Relaxed crystal structures

Ga3AlP4 (P-43m), relaxed in r2SCAN:
{"group": "P-43m", "cell": {"a": 5.46}, "sites": [["Ga", "3c", 0, 0.5, 0.5], ["Al", "1a", 0, 0, 0], ["P", "4e", 0.25, 0.25, 0.25]]}

Na3BP2 (P21/c), relaxed in r2SCAN:
{"group": "P2_1/c", "cell": {"a": 6.97, "b": 9.227, "c": 9.112, "beta": 110.91}, "sites": [["Na", "4e", 0.2226, 0.0258, 0.3898], ["Na", "4e", 0.2417, 0.0676, 0.9761], ["Na", "4e", 0.2628, 0.7144, 0.1823], ["B", "4e", 0.226, 0.1715, 0.6821], ["P", "4e", 0.002, 0.7241, 0.3644], ["P", "4e", 0.4475, 0.0605, 0.732]]}

Na3AlP2 (Ibam), relaxed in r2SCAN:
{"group": "Ibam", "cell": {"a": 6.758, "b": 13.198, "c": 6.003}, "sites": [["Na", "4a", 0, 0, 0.25], ["Na", "8j", 0.1881, 0.3091, 0], ["Al", "4b", 0.5, 0, 0.25], ["P", "8j", 0.1975, 0.6013, 0]]}
